Relaxed structures from a DFT study of AlHMe2 adsorbed on a free monolayer of MoS2

They can include metastable forms and reference structures, such as a clean host or a free molecule. Learned potentials proposed many of the starting structures, and made any amorphous part.

A slab (AlC2H7Mo16S32), relaxed in r2SCAN+rVV10 with the first atom held:
58
Lattice="12.6927 0 0 -6.3464 10.9922 0 0 0 24" pbc="T T F"
S 1.587 0.916 5
S 4.759 0.918 4.975
S 7.938 0.916 4.972
S 11.112 0.918 4.98
S 0.001 3.662 4.976
S 3.175 3.662 4.977
S 6.348 3.667 4.971
S 9.521 3.664 4.972
S -1.586 6.417 4.973
S 1.587 6.414 4.974
S 4.759 6.412 4.971
S 7.937 6.414 4.971
S -3.178 9.165 4.982
S -0.001 9.163 4.976
S 3.176 9.163 4.976
S 6.351 9.164 4.976
Mo -0.007 1.84 6.544
Mo 3.184 1.839 6.54
Mo 6.351 1.834 6.524
Mo 9.522 1.833 6.53
Mo -1.587 4.584 6.526
Mo 1.588 4.582 6.53
Mo 4.761 4.582 6.529
Mo 7.935 4.582 6.527
Mo -3.173 7.33 6.532
Mo 0 7.33 6.53
Mo 3.175 7.329 6.529
Mo 6.346 7.327 6.524
Mo -4.762 10.067 6.547
Mo -1.587 10.079 6.533
Mo 1.588 10.078 6.53
Mo 4.763 10.076 6.533
S 1.59 0.922 8.095
S 4.776 0.92 8.082
S 7.934 0.919 8.084
S 11.101 0.916 8.095
S -0.004 3.68 8.082
S 3.177 3.672 8.092
S 6.35 3.666 8.083
S 9.52 3.667 8.084
S -1.586 6.414 8.085
S 1.588 6.415 8.085
S 4.762 6.413 8.083
S 7.932 6.411 8.084
S 6.34 9.145 8.087
S -3.169 9.156 8.096
S 0.002 9.162 8.087
S 3.174 9.16 8.087
H -5.666 10.385 10.58
Al 1.49 0.766 10.724
H -0.521 2.433 10.792
H -2.421 10.81 10.799
H 3.95 1.578 10.968
H 1.002 3.309 10.989
C 3.386 0.673 11.211
C 0.484 2.374 11.215
H 3.421 0.569 12.303
H 0.362 2.342 12.306

A slab (AlC2H7Mo16S32), relaxed in r2SCAN+rVV10 with the first atom held:
58
Lattice="12.6927 0 0 -6.3464 10.9922 0 0 0 24" pbc="T T F"
S 1.587 0.916 5
S 4.761 0.913 4.999
S 7.937 0.911 5.007
S 11.106 0.91 5.011
S -0.001 3.66 5.003
S 3.176 3.663 5
S 6.349 3.665 5.001
S 9.522 3.659 5.008
S -1.582 6.411 5.007
S 1.589 6.412 5.005
S 4.759 6.412 5.006
S 7.935 6.411 5.005
S -3.168 9.157 5.001
S 0.008 9.161 5.01
S 3.174 9.16 5.029
S 6.345 9.16 5.005
Mo 0.001 1.83 6.56
Mo 3.175 1.83 6.555
Mo 6.347 1.833 6.553
Mo 9.52 1.828 6.567
Mo -1.584 4.578 6.561
Mo 1.588 4.575 6.555
Mo 4.762 4.578 6.558
Mo 7.935 4.578 6.56
Mo -3.17 7.327 6.559
Mo 0.004 7.327 6.563
Mo 3.175 7.315 6.569
Mo 6.349 7.326 6.559
Mo -4.755 10.075 6.553
Mo -1.585 10.075 6.558
Mo 1.581 10.083 6.577
Mo 4.771 10.079 6.574
S 1.591 0.914 8.112
S 4.76 0.917 8.111
S 7.924 0.928 8.118
S 11.113 0.92 8.126
S 0.004 3.661 8.115
S 3.175 3.66 8.111
S 6.347 3.662 8.113
S 9.521 3.664 8.119
S -1.585 6.411 8.118
S 1.584 6.397 8.113
S 4.766 6.404 8.12
S 7.936 6.411 8.116
S -3.171 9.16 8.113
S -0.008 9.161 8.122
S 3.178 9.152 8.124
S 6.365 9.157 8.111
H 2.573 10.814 10.606
H 0.873 7.962 10.739
Al 3.119 9.315 10.747
H 5.426 8.115 10.908
H 5.666 9.866 10.935
H 2.241 6.894 11.079
C 1.847 7.903 11.229
C 4.997 9.061 11.248
H 1.66 8.008 12.305
H 5.025 9.035 12.345

A slab (AlC2H7Mo16S32), relaxed in r2SCAN+rVV10 with the first atom held:
58
Lattice="12.6927 0 0 -6.3464 10.9922 0 0 0 24" pbc="T T F"
S 1.587 0.916 5
S 4.764 0.914 4.999
S 7.94 0.916 5.002
S 11.113 0.918 5.006
S 0.002 3.662 5.025
S 3.175 3.664 5.001
S 6.348 3.661 4.996
S 9.527 3.663 5.002
S -1.582 6.404 5.006
S 1.59 6.409 5
S 4.765 6.41 4.995
S 7.938 6.412 4.995
S -3.166 9.156 4.997
S 0.005 9.156 5.002
S 3.178 9.163 4.998
S 6.349 9.16 4.996
Mo 7.934 4.579 6.549
Mo 3.18 7.329 6.549
Mo -4.754 10.072 6.55
Mo 0.005 1.82 6.569
Mo 3.177 1.83 6.554
Mo 6.35 1.831 6.555
Mo 9.524 1.833 6.561
Mo -1.593 4.581 6.572
Mo 1.6 4.584 6.564
Mo 4.764 4.579 6.554
Mo -3.17 7.326 6.555
Mo 0.005 7.325 6.558
Mo 6.351 7.327 6.551
Mo -1.583 10.073 6.555
Mo 1.591 10.075 6.556
Mo 4.764 10.076 6.555
S 1.6 0.901 8.106
S 4.764 0.914 8.111
S 7.935 0.914 8.113
S 11.106 0.908 8.121
S 0.01 3.663 8.12
S 3.184 3.661 8.116
S 6.35 3.663 8.108
S 9.506 3.664 8.113
S -1.588 6.417 8.119
S 1.601 6.422 8.107
S 4.765 6.413 8.107
S 7.934 6.41 8.108
S -3.17 9.158 8.109
S 0.004 9.159 8.113
S 3.179 9.158 8.11
S 6.352 9.157 8.108
H -1.757 3.477 10.614
Al -0.17 3.641 10.746
H 0.033 6.25 10.751
H 0.462 1.11 10.892
H 1.923 2.105 10.929
H 1.612 5.51 11.044
C 0.876 2.059 11.239
C 0.539 5.406 11.222
H 0.881 2.021 12.336
H 0.389 5.517 12.304

A slab (AlC2H7Mo16S32), relaxed in r2SCAN+rVV10 with the first atom held:
58
Lattice="12.6927 0 0 -6.3464 10.9922 0 0 0 24" pbc="T T F"
S 1.587 0.916 5
S 4.757 0.916 4.976
S 7.937 0.912 4.972
S 11.113 0.917 4.981
S 0.002 3.659 4.978
S 3.172 3.658 4.982
S 6.345 3.663 4.971
S 9.519 3.661 4.97
S -1.585 6.413 4.971
S 1.588 6.407 4.978
S 4.757 6.408 4.973
S 7.934 6.41 4.97
S -3.175 9.159 4.977
S 0.001 9.159 4.975
S 3.176 9.159 4.978
S 6.348 9.16 4.976
Mo -0.007 1.838 6.547
Mo 3.183 1.834 6.545
Mo 6.35 1.83 6.525
Mo 9.52 1.831 6.529
Mo -1.587 4.58 6.524
Mo 1.585 4.576 6.537
Mo 4.76 4.577 6.531
Mo 7.933 4.578 6.526
Mo -3.173 7.326 6.529
Mo 0 7.326 6.53
Mo 3.174 7.326 6.532
Mo 6.346 7.323 6.525
Mo -4.759 10.063 6.54
Mo -1.586 10.074 6.53
Mo 1.588 10.075 6.531
Mo 4.762 10.075 6.534
S 1.59 0.908 8.095
S 4.777 0.912 8.082
S 7.934 0.915 8.084
S 11.098 0.916 8.093
S -0.011 3.676 8.088
S 3.177 3.668 8.097
S 6.349 3.661 8.084
S 9.519 3.665 8.082
S -1.587 6.409 8.084
S 1.586 6.412 8.089
S 4.762 6.409 8.085
S 7.933 6.408 8.082
S 6.343 9.144 8.084
S -3.168 9.152 8.092
S 0.001 9.158 8.086
S 3.174 9.158 8.088
H 0.924 2.552 10.574
Al 1.522 1.074 10.72
H 5.664 10.651 10.722
H 4.051 1.707 10.881
H -2.483 10.941 10.907
H 7.064 9.617 11.035
C 3.408 0.892 11.221
C -6.048 10.613 11.201
H 3.44 0.901 12.318
H 6.468 10.701 12.281

The free adsorbate (AlC2H7), relaxed in r2SCAN+rVV10:
10
AlC2H7
Al -0.348 -0.61 -0.2
H -1.148 -1.921 -0.617
C 1.59 -0.656 -0.012
H 1.885 -0.398 1.011
H 2.065 0.093 -0.653
H 2.036 -1.624 -0.247
C -1.348 1.03 0.128
H -0.717 1.893 0.346
H -1.981 1.288 -0.727
H -2.033 0.904 0.973
